Relaxed crystal structures

LaAgO2 (R-3m), relaxed in r2SCAN+rVV10:
{"group": "R-3m", "cell": {"a": 3.805, "c": 18.399}, "sites": [["Ag", "3a", 0, 0, 0], ["La", "3b", 0, 0, 0.5], ["O", "6c", 0, 0, 0.1104]]}

CsLaO2 (P-3m1), relaxed in r2SCAN+rVV10:
{"group": "P-3m1", "cell": {"a": 3.942, "c": 12.928}, "sites": [["La", "2d", "1/3", "2/3", 0.1195], ["O", "2d", "1/3", "2/3", 0.9315], ["O", "2c", 0, 0, 0.2361], ["Cs", "2d", "1/3", "2/3", 0.6412]]}

TlLaCu2O4 (P4/mmm), relaxed in r2SCAN+rVV10:
{"group": "P4/mmm", "cell": {"a": 3.893, "c": 7.524}, "sites": [["La", "1a", 0, 0, 0], ["Tl", "1b", 0, 0, 0.5], ["Cu", "2h", 0.5, 0.5, 0.2302], ["O", "4i", 0, 0.5, 0.2078]]}

KNaLa2O4 (Pmma), relaxed in r2SCAN+rVV10:
{"group": "Pmma", "cell": {"a": 11.996, "b": 3.669, "c": 6.367}, "sites": [["K", "2e", 0.25, 0, 0.3311], ["Na", "2f", 0.25, 0.5, 0.8305], ["La", "2a", 0, 0, 0], ["La", "2d", 0, 0.5, 0.5], ["O", "4i", 0.1025, 0, 0.6683], ["O", "4j", 0.0998, 0.5, 0.1656]]}

CsNaLa2O4 (Pmc21), relaxed in r2SCAN+rVV10:
{"group": "Pmc2_1", "cell": {"a": 3.743, "b": 6.399, "c": 13.126}, "sites": [["La", "2a", 0, -0.0576, -0.0282], ["La", "2b", 0.5, 0.4408, 0], ["Cs", "2a", 0, 0.6402, 0.2382], ["Na", "2b", 0.5, 0.082, 0.1853], ["O", "2a", 0, 0.2448, 0.0931], ["O", "2b", 0.5, 0.7966, 0.0709], ["O", "2a", 0, 0.4098, 0.4184], ["O", "2b", 0.5, 0.8751, 0.3887]]}

CsNaLa2O4 (Pm), relaxed in r2SCAN+rVV10:
{"group": "Pm", "cell": {"a": 6.448, "b": 3.723, "c": 6.951, "beta": 106.74}, "sites": [["La", "1a", 0.986, 0, 0.943], ["La", "1b", 0.4958, 0.5, -0.0162], ["Cs", "1a", 0.476, 0, 0.4734], ["Na", "1b", 0.9589, 0.5, 0.3462], ["O", "1a", 0.7472, 0, 0.1722], ["O", "1b", 0.1945, 0.5, 0.1408], ["O", "1a", 0.2929, 0, 0.8136], ["O", "1b", 0.7538, 0.5, 0.7935]]}

KLiLa2O4 (Pmc21), relaxed in r2SCAN+rVV10:
{"group": "Pmc2_1", "cell": {"a": 3.733, "b": 6.307, "c": 11.295}, "sites": [["La", "2a", 0, 0.8878, 0.966], ["La", "2b", 0.5, 0.3806, 0.0299], ["K", "2a", 0, 0.67, 0.2488], ["Li", "2b", 0.5, -0.0001, 0.2011], ["O", "2a", 0, 0.1659, 0.1256], ["O", "2b", 0.5, 0.7564, 0.0893], ["O", "2a", 0, 0.4761, 0.4354], ["O", "2b", 0.5, 0.9133, 0.3763]]}

CsNaLa2O4 (P2/m), relaxed in r2SCAN+rVV10:
{"group": "P2/m", "cell": {"a": 12.842, "b": 3.697, "c": 8.391, "beta": 129.33}, "sites": [["La", "1a", 0, 0, 0], ["La", "1d", 0.5, 0, 0], ["La", "2n", 0.7748, 0.5, 0.0573], ["Cs", "2m", 0.355, 0, 0.4806], ["Na", "2n", 0.1107, 0.5, 0.4419], ["O", "2m", 0.9508, 0, 0.2368], ["O", "2n", 0.662, 0.5, 0.2105], ["O", "2m", 0.3715, 0, 0.1223], ["O", "2n", 0.1572, 0.5, 0.1618]]}

CsNaLa2O4 (P21/m), relaxed in r2SCAN+rVV10:
{"group": "P2_1/m", "cell": {"a": 12.892, "b": 3.684, "c": 6.821, "beta": 111.93}, "sites": [["La", "2e", 0.1158, 0.25, 0.9667], ["La", "2e", 0.6344, 0.25, 0.0392], ["Cs", "2e", 0.3665, 0.25, 0.4784], ["Na", "2e", 0.8884, 0.25, 0.503], ["O", "2e", 0.0092, 0.25, 0.2206], ["O", "2e", 0.236, 0.25, 0.7633], ["O", "2e", 0.4753, 0.25, 0.1573], ["O", "2e", 0.7641, 0.25, 0.8624]]}

CsNaLa2O4 (P21), relaxed in r2SCAN+rVV10:
{"group": "P2_1", "cell": {"a": 3.716, "b": 12.621, "c": 6.485, "beta": 89.44}, "sites": [["La", "2a", 0.7156, 0.978, 0.7723], ["La", "2a", 0.2225, -0.0175, 0.2606], ["Cs", "2a", 0.742, 0.231, 0.4323], ["Na", "2a", 0.1628, 0.2155, 0.9322], ["O", "2a", 0.721, 0.0826, 0.0822], ["O", "2a", 0.2169, 0.0718, 0.624], ["O", "2a", 0.7984, 0.3797, 0.048], ["O", "2a", 0.2741, 0.4002, 0.5772]]}

CsNaLa2O4 (P-1), relaxed in r2SCAN+rVV10:
{"group": "P-1", "cell": {"a": 6.444, "b": 7.484, "c": 6.705, "alpha": 73.97, "beta": 100.49, "gamma": 89.76}, "sites": [["La", "1a", 0, 0, 0], ["La", "1c", 0, 0.5, 0], ["La", "2i", 0.4995, 0.2441, 0.0096], ["Cs", "2i", 0.2522, 0.6188, 0.5011], ["Na", "2i", 0.2432, 0.0894, 0.5051], ["O", "2i", 0.3808, 0.9565, 0.2043], ["O", "2i", 0.3602, 0.4578, 0.1681], ["O", "2i", 0.8809, 0.1873, 0.2059], ["O", "2i", 0.8605, 0.7135, 0.1723]]}

LiLaCu2O5 (P-1), relaxed in r2SCAN+rVV10:
{"group": "P-1", "cell": {"a": 5.947, "b": 6.022, "c": 3.858, "alpha": 60.9, "beta": 105.49, "gamma": 89.13}, "sites": [["Li", "1a", 0, 0, 0], ["La", "1f", 0.5, 0, 0.5], ["Cu", "2i", 0.206, 0.5942, 0.0102], ["O", "2i", 0.2887, 0.8799, 0.0049], ["O", "2i", 0.9034, 0.6927, -0.0352], ["O", "1e", 0.5, 0.5, 0]]}

La2Cu4O7 (C2/m), relaxed in r2SCAN+rVV10:
{"group": "C2/m", "cell": {"a": 20.734, "b": 3.946, "c": 5.065, "beta": 120.27}, "sites": [["La", "4i", 0.5795, 0, 0.4465], ["Cu", "4i", 0.0711, 0, -0.0636], ["Cu", "4i", 0.2173, 0, -0.2323], ["O", "2c", 0, 0, 0.5], ["O", "4i", 0.1307, 0, 1.3683], ["O", "4i", 0.2867, 0, 0.1891], ["O", "4i", 0.5619, 0, -0.0846]]}

Ca2La2Cu4O9 (C2/m), relaxed in r2SCAN+rVV10:
{"group": "C2/m", "cell": {"a": 25.787, "b": 3.924, "c": 5.036, "beta": 121.72}, "sites": [["La", "4i", 0.6762, 0, 0.3536], ["Ca", "4i", 0.5539, 0, 0.4378], ["Cu", "4i", 0.055, 0, -0.0586], ["Cu", "4i", 0.1643, 0, -0.1736], ["O", "2c", 0, 0, 0.5], ["O", "4i", 0.1103, 0, 0.3836], ["O", "4i", 0.2162, 0, 1.2609], ["O", "4i", 0.555, 0, -0.0555], ["O", "4i", 0.6594, 0, -0.1899]]}
